Relaxed structures from a DFT study of a Ga dangling bond (backed by two As and one O) near the interface of Al2O3 on cation-terminated In0.5Ga0.5As(001)

They can include metastable forms and reference structures, such as a clean host or a free molecule. Learned potentials proposed many of the starting structures, and made any amorphous part.

A periodic cell (Al116As96Ga56H3In56O196, charge -1), relaxed in HSE06:
523
Lattice="11.849 11.7451 0 -11.849 11.7451 0 0.4268 0.5867 31.418" pbc="T T T"
In -5.334 5.639 0.026
In -5.331 17.379 0.025
Ga -2.765 3.128 0.076
O -3.987 10.573 0.13
O 7.862 10.576 0.123
In -11.345 11.845 0.081
In 0.499 11.849 0.072
Ga -2.757 14.878 0.085
Ga 2.674 3.312 0.237
Ga 2.673 15.058 0.234
In -0.425 6.608 0.273
In -0.424 18.355 0.27
In -5.704 11.797 0.466
In 6.142 11.797 0.456
Ga 2.93 9.165 0.842
Ga -2.879 9.264 0.84
Ga 8.967 9.265 0.834
Ga -8.917 9.163 0.851
As 4.403 4.743 1.52
As 4.4 16.491 1.52
As -1.586 4.708 1.65
As -4.191 13.547 1.659
As 7.654 13.545 1.654
As -1.581 16.458 1.655
As -4.308 7.454 1.756
As 1.557 7.469 1.82
As -10.145 13.412 1.83
As 1.7 13.413 1.825
As -4.307 19.198 1.755
As 1.557 19.211 1.823
As -1.293 10.77 1.872
As 10.554 10.767 1.87
As -7.408 10.626 2.017
As 4.44 10.626 2.011
In 0.062 3.221 3.107
In -5.905 15.013 3.077
In 0.063 14.965 3.112
In 5.942 15.013 3.072
Ga 3.119 6.086 3.193
Ga -2.811 12.105 3.228
Ga 9.037 12.105 3.222
Ga 3.118 17.83 3.196
Ga -2.942 6.072 3.251
In -5.83 8.962 3.285
In 6.017 8.962 3.28
In 0.097 9.117 3.305
Ga -2.941 17.818 3.255
In 0.096 20.861 3.307
Ga -8.823 12.094 3.407
Ga 3.024 12.095 3.401
As 1.702 4.63 4.626
As -4.197 10.535 4.628
As 7.652 10.534 4.623
As 1.701 16.376 4.63
As -1.517 1.841 4.702
As -4.312 4.626 4.688
As -7.493 7.599 4.732
As -1.529 7.58 4.674
As 4.357 7.597 4.729
As -7.364 13.552 4.72
As -1.518 13.588 4.709
As 4.482 13.552 4.716
As -4.309 16.369 4.694
As -1.528 19.325 4.678
As -10.151 10.542 4.79
As 1.697 10.544 4.788
In 0.117 6.128 6.107
Ga -2.87 9.077 6.144
Ga 8.979 9.079 6.143
In -5.791 11.996 6.131
In 6.056 11.995 6.122
In 0.118 17.873 6.115
In 0.061 0.317 6.153
Ga -2.904 3.228 6.182
Ga 3.057 3.224 6.167
In -5.851 6.139 6.163
In 5.998 6.138 6.165
Ga -8.801 9.085 6.237
Ga 3.046 9.083 6.232
In 0.059 12.06 6.156
Ga -2.904 14.973 6.196
Ga 3.056 14.968 6.168
As 1.687 1.753 7.626
As -1.499 4.691 7.605
As 4.409 4.684 7.642
As -4.252 7.626 7.616
As 1.666 7.596 7.637
As 7.599 7.626 7.615
As -7.402 10.567 7.637
As -1.519 10.558 7.613
As 4.445 10.567 7.628
As 10.334 10.561 7.609
As -4.24 13.47 7.647
As 1.683 13.5 7.626
As 7.608 13.475 7.631
As -1.499 16.441 7.617
As 4.408 16.431 7.64
As 1.669 19.344 7.643
In 0.082 3.218 9.094
Ga 3.046 6.145 9.102
Ga -2.862 6.157 9.071
In -5.834 9.088 9.117
In 0.063 9.083 9.084
In 6.01 9.085 9.107
Ga -8.788 12.032 9.097
Ga -2.866 12.01 9.116
Ga 3.055 12.026 9.087
Ga 8.982 12.021 9.098
In -5.835 14.96 9.104
In 0.079 14.96 9.103
In 6.014 14.957 9.092
Ga -2.864 17.912 9.083
Ga 3.049 17.89 9.107
In 0.067 20.834 9.086
As -4.229 4.698 10.543
As -10.183 10.561 10.542
As 1.662 10.559 10.533
As -4.227 16.448 10.55
As 1.663 4.704 10.559
As -1.503 7.594 10.561
As 4.424 7.591 10.564
As -4.233 10.543 10.582
As 7.611 10.56 10.554
As -7.429 13.499 10.571
As -1.498 13.481 10.58
As 4.415 13.5 10.555
As 10.356 13.48 10.572
As 1.662 16.454 10.562
As 4.429 19.337 10.572
As -1.502 19.359 10.569
Ga -2.856 3.24 12.011
Ga 3.042 3.246 12.005
Ga -2.876 9.041 12.03
Ga 3.006 9.054 11.97
Ga 8.96 9.077 12.012
In -5.782 12.075 12.041
In 6.043 12.058 12.018
Ga -2.855 14.992 12.03
Ga 3.034 14.979 11.996
Ga 3.016 20.805 11.982
In -5.798 6.152 12.068
In 0.095 6.159 12.076
In 6.045 6.157 12.066
In 0.094 12.006 12.065
In 11.95 12.018 12.068
In 0.088 17.904 12.08
As -7.436 10.527 13.362
As 4.392 10.53 13.355
As 1.67 1.823 13.488
As -1.48 4.657 13.538
As 4.429 4.666 13.486
As 1.667 7.652 13.544
As -1.525 10.492 13.478
As 10.324 10.514 13.487
As -4.209 13.572 13.51
As 1.657 13.573 13.472
As 7.624 13.562 13.482
As -1.487 16.423 13.542
As 4.418 16.414 13.48
As -4.204 19.381 13.533
As 1.669 19.401 13.545
As -4.194 7.586 13.572
Ga -8.737 12.045 14.777
Ga 3.056 12.023 14.762
Ga 3.068 6.136 14.93
In -5.837 9.162 14.892
In 5.976 9.151 14.879
Ga -2.8 12.069 14.914
Ga 8.989 12.051 14.893
Ga 3.053 17.873 14.941
In -0.03 9.022 15.047
In -5.814 15.021 15.039
In 5.969 14.95 14.995
Ga -2.874 17.859 15.037
In -0.029 20.771 15.049
In 0.098 3.237 15.088
Ga -2.819 6.076 15.069
In 0.061 14.949 15.088
As -10.233 10.722 16.214
As 1.582 10.728 16.233
As -4.377 10.786 16.303
As 7.446 10.775 16.3
As 4.511 13.232 16.329
As -7.285 13.252 16.334
As 4.495 7.59 16.379
As 4.508 19.329 16.365
As 1.78 4.712 16.487
As -1.538 13.446 16.513
As 10.378 13.359 16.482
As 7.641 16.292 16.52
As -4.126 16.356 16.533
As 1.755 16.446 16.473
As -1.458 19.218 16.646
As -1.447 7.456 16.667
Ga 2.891 9.074 17.399
Ga 2.899 20.801 17.411
Ga -3.095 9.115 17.489
Ga 8.76 9.124 17.49
Ga -8.754 14.653 17.632
Ga 3.067 14.659 17.634
In -5.442 6.448 17.787
In -5.416 18.207 17.762
In -11.422 12.256 18.004
In 0.336 12.31 17.97
Ga 8.873 14.576 18.002
O 1.535 8.012 18.164
O 1.535 19.739 18.157
In 0.504 6.201 18.293
In 6.094 12.148 18.274
In -5.722 12.156 18.308
In 0.474 17.935 18.275
O -4.47 8.155 18.381
O 7.382 8.181 18.384
Ga -2.81 14.752 18.465
O 1.634 2.132 18.584
O 1.624 13.872 18.59
O 7.856 13.247 18.926
O 4.342 15.079 18.948
H -2.212 3.721 19.024
O -3.998 13.141 19.007
O -7.5 15.075 18.96
O -9.016 10.011 19.093
O 2.851 10.017 19.093
O -3.076 10.127 19.13
O 8.773 10.168 19.118
O 3.382 6.014 19.522
O 3.398 17.766 19.515
Al 1.391 8.998 19.596
O -7.489 12.442 19.617
O 4.366 12.452 19.6
Al 1.378 20.721 19.591
O -6.109 10.228 19.69
O 5.759 10.269 19.68
O 0.74 4.63 19.756
Al 4.602 4.842 19.789
Al -4.614 9.283 19.753
Al 7.243 9.304 19.754
O 0.736 16.375 19.755
Al 4.599 16.581 19.791
O -5.771 17.596 19.771
O 6.088 17.573 19.783
O -0.296 9.356 19.875
O -0.214 11.788 19.913
O 11.666 11.777 19.925
O -0.31 21.096 19.854
Al 1.183 2.968 20.068
Al -1.639 10.633 20.13
Al 10.217 10.641 20.121
Al -7.782 10.782 20.144
Al 4.071 10.795 20.143
Al 1.172 14.709 20.072
O -0.037 6.962 20.469
O -0.041 18.711 20.463
Al -7.448 13.99 20.588
Al 4.402 13.998 20.573
Al 8.046 13.226 20.745
O -0.344 2.503 20.828
Al -3.828 13.182 20.79
O -0.354 14.248 20.838
O -5.559 13.946 20.948
O 6.307 13.955 20.899
Al 3.126 6.812 20.999
O 2.3 8.323 20.956
Al 3.125 18.554 20.995
O 2.295 20.06 20.951
O 2.625 2.938 21.093
O 9.607 12.238 21.111
O 2.625 14.682 21.09
Al 0.489 5.518 21.239
O -4.617 8.197 21.193
O 7.224 8.212 21.19
O -2.25 12.217 21.156
Al 0.479 17.264 21.235
Al 6.229 6.71 21.342
Al -0.799 8.343 21.347
Al -0.81 20.09 21.336
Al -5.62 6.708 21.35
O -2.218 9.527 21.417
O -7.068 15.779 21.381
O 4.785 15.769 21.376
O -2.229 21.284 21.404
O -3.259 14.825 21.537
O 8.606 14.842 21.498
Al -0.401 12.575 21.613
Al 11.462 12.583 21.609
O -8.632 10.621 21.8
O 3.222 10.629 21.799
Al -1.516 3.282 21.945
O 7.385 11.941 21.924
Al -5.108 15.43 21.931
Al 6.744 15.433 21.903
O 2.149 5.663 21.995
O 4.585 6.928 21.982
O -4.481 11.925 21.979
Al -1.527 15.026 21.954
O 2.145 17.407 21.987
O 4.582 18.671 21.982
O -0.851 4.907 22.232
O -7.524 12.948 22.194
O 4.341 12.948 22.17
O -0.863 16.656 22.231
O 6.969 17.181 22.347
Al 3.104 4.087 22.432
O -10.572 12.671 22.389
O 1.274 12.67 22.382
Al 3.094 15.83 22.433
O -4.888 17.188 22.354
O -1.915 7.385 22.479
Al -3.316 8.544 22.492
O 0.38 9.037 22.543
Al 2.194 9.253 22.471
O -1.922 19.14 22.468
Al -3.324 20.299 22.486
O 0.372 20.788 22.527
Al 2.187 20.995 22.463
Al -5.844 12.848 22.633
Al 6.022 12.844 22.603
Al -2.828 11.488 22.829
Al 9.022 11.495 22.796
Al -8.952 12.103 22.825
Al 2.903 12.121 22.809
O -0.939 11.438 23.038
O 10.906 11.437 23.005
O -0.807 2.336 23.267
O -0.812 14.079 23.273
O -5.298 14.449 23.388
O 6.566 14.443 23.352
Al -1.524 6.023 23.489
Al -1.54 17.778 23.485
O 1.648 3.744 23.614
O 2.925 8.101 23.631
O 1.635 15.492 23.608
O 2.912 19.845 23.627
O 4.19 4.76 23.698
O -3.257 9.949 23.67
O 8.586 9.965 23.656
O 4.183 16.506 23.69
Al 1.064 2.063 23.786
Al 3.85 6.564 23.794
O -4.217 7.68 23.834
O 7.637 7.695 23.832
Al -0.002 10.217 23.821
Al 1.055 13.808 23.781
Al 3.834 18.308 23.789
Al -0.009 21.968 23.805
Al -4.512 5.974 24.027
O -2.971 12.896 23.981
O 8.888 12.9 23.954
Al -4.545 17.741 24.041
O 1.828 10.325 24.071
O 1.822 22.073 24.061
O -2.854 5.168 24.24
O -2.869 16.933 24.248
O -0.06 6.353 24.448
O -5.655 12.216 24.406
O 6.213 12.211 24.376
O -9.029 13.015 24.372
O 2.827 13.034 24.353
O -0.07 18.105 24.44
Al -4.478 13.517 24.611
Al 7.381 13.519 24.583
Al 1.225 5.106 24.727
O 5.315 6.82 24.733
Al 1.21 16.852 24.722
O 5.287 18.553 24.746
Al -1.506 13.434 24.92
Al 10.341 13.44 24.915
Al -3.643 8.933 25.095
Al 8.21 8.949 25.087
Al 2.436 8.972 25.09
Al 2.428 20.72 25.086
O 0.269 1.465 25.239
O -0.789 9.554 25.246
O 0.273 13.211 25.241
Al -6.783 16.402 25.242
Al 5.064 16.441 25.239
O -5.023 16.541 25.247
O 6.83 16.545 25.24
O 2.654 17.685 25.246
O -0.793 21.309 25.232
O 2.666 5.941 25.253
O -5.465 9.55 25.402
O 6.387 9.559 25.399
O -2.345 7.564 25.553
O -2.344 19.321 25.553
Al -3.286 4.147 25.722
Al -0.414 7.766 25.703
Al -3.29 15.896 25.719
Al -0.421 19.518 25.699
O -1.583 3.368 25.807
O -1.588 15.112 25.802
Al -6.428 8.162 25.892
Al 5.43 8.168 25.891
Al -5.735 11.23 25.877
Al 6.117 11.243 25.86
Al -8.124 13.21 25.887
Al 3.724 13.232 25.874
O 7.868 14.267 26.043
O -7.203 14.781 25.972
O 4.641 14.806 25.962
O -3.985 14.272 26.068
O 1.28 8.309 26.21
O 3.76 8.763 26.212
O 1.272 20.062 26.207
O 3.752 20.509 26.208
O 1.065 4.312 26.313
O -2.063 12.253 26.305
O 9.782 12.258 26.294
O 1.055 16.061 26.309
O 4.618 11.841 26.54
O -7.236 11.82 26.564
O -3.224 9.702 26.686
O 8.626 9.711 26.681
Al -1.53 10.509 26.696
Al 10.318 10.516 26.688
Al 0.774 1.057 26.837
Al 0.772 12.803 26.841
O 4.558 5.367 26.904
O 4.548 17.127 26.908
Al 2.648 5.114 27.016
Al 2.639 16.862 27.008
Al -0.392 3.669 27.099
O -0.685 6.574 27.058
Al -2.447 6.661 27.057
O -5.26 7.484 27.088
O 6.597 7.481 27.083
O 0.283 11.184 27.062
O -9.424 13.238 27.128
O 2.426 13.245 27.118
Al -0.4 15.416 27.097
O -0.687 18.322 27.053
Al -2.449 18.409 27.053
O 0.279 22.931 27.058
O -4.865 12.06 27.227
O 6.984 12.063 27.218
O -3.121 5.064 27.256
O -3.114 16.807 27.258
Al -3.358 13.045 27.387
Al 8.488 13.052 27.38
Al 2.632 8.1 27.589
Al 2.629 19.849 27.587
Al -6.975 15.421 27.736
Al 4.867 15.433 27.727
O -0.263 2.072 27.88
O -0.263 13.821 27.88
O 1.949 6.46 27.983
Al -4.191 8.849 28.027
Al 7.661 8.852 28.021
O 1.946 18.209 27.977
Al 5.622 6.342 28.124
Al 5.61 18.096 28.13
O 3.126 3.821 28.209
O -0.996 9.465 28.211
O 3.118 15.57 28.202
O -0.995 21.208 28.202
Al 5.443 12.146 28.349
Al 0.29 6.212 28.448
O 4.193 7.568 28.401
O -5.757 9.717 28.449
O 6.094 9.708 28.445
Al -6.408 12.132 28.362
Al 0.288 17.959 28.443
O 4.188 19.325 28.406
O -2.962 7.477 28.465
O -6.915 13.857 28.48
O 4.932 13.867 28.469
O -3.065 14.436 28.536
O 8.738 14.441 28.525
O -5.572 16.375 28.478
O 6.263 16.387 28.48
O -2.961 19.224 28.462
Al 0.401 10.418 28.61
Al 0.402 22.157 28.603
O -0.071 4.501 28.69
O 1.996 9.536 28.677
Al 3.104 13.717 28.75
Al -3.832 15.984 28.723
Al 8 15.993 28.721
O -0.073 16.249 28.688
O 1.996 21.281 28.678
Al -8.744 13.712 28.76
O -2.59 12.085 28.857
O 9.267 12.093 28.851
O 3.743 11.918 29.135
O -8.11 11.916 29.152
Al -1.228 13.135 29.241
Al 10.645 13.114 29.246
Al -6.63 8.576 29.425
Al 5.222 8.568 29.421
Al -1.832 20.233 29.447
Al -1.833 8.485 29.452
O -3.377 9.522 29.5
O 8.477 9.53 29.492
O -0.379 7.197 29.678
Al 3.061 10.486 29.747
O -0.053 11.765 29.724
O -0.377 18.945 29.675
O -0.042 23.498 29.726
O -5.657 7.122 29.756
O 6.196 7.112 29.753
Al -8.795 10.483 29.757
Al -3.767 11.17 29.784
Al 8.086 11.178 29.775
O -5.319 12.042 29.843
O 6.532 12.046 29.832
O 1.738 2.132 29.919
O 1.743 13.88 29.914
Al 0.654 3.534 30.023
Al 0.657 15.281 30.018
O -3.537 4.763 30.443
O -3.53 16.503 30.445
O -0.948 2.674 30.556
O -7.646 9.388 30.58
O 4.205 9.387 30.572
O -0.944 14.426 30.562
H -7.704 14.999 30.683
H 4.148 15.003 30.682
O 1.501 4.641 31.075
O 1.502 16.39 31.07
O -1.397 8.793 31.181
O -9.682 10.776 31.243
O 2.172 10.785 31.232
O -1.398 20.538 31.176
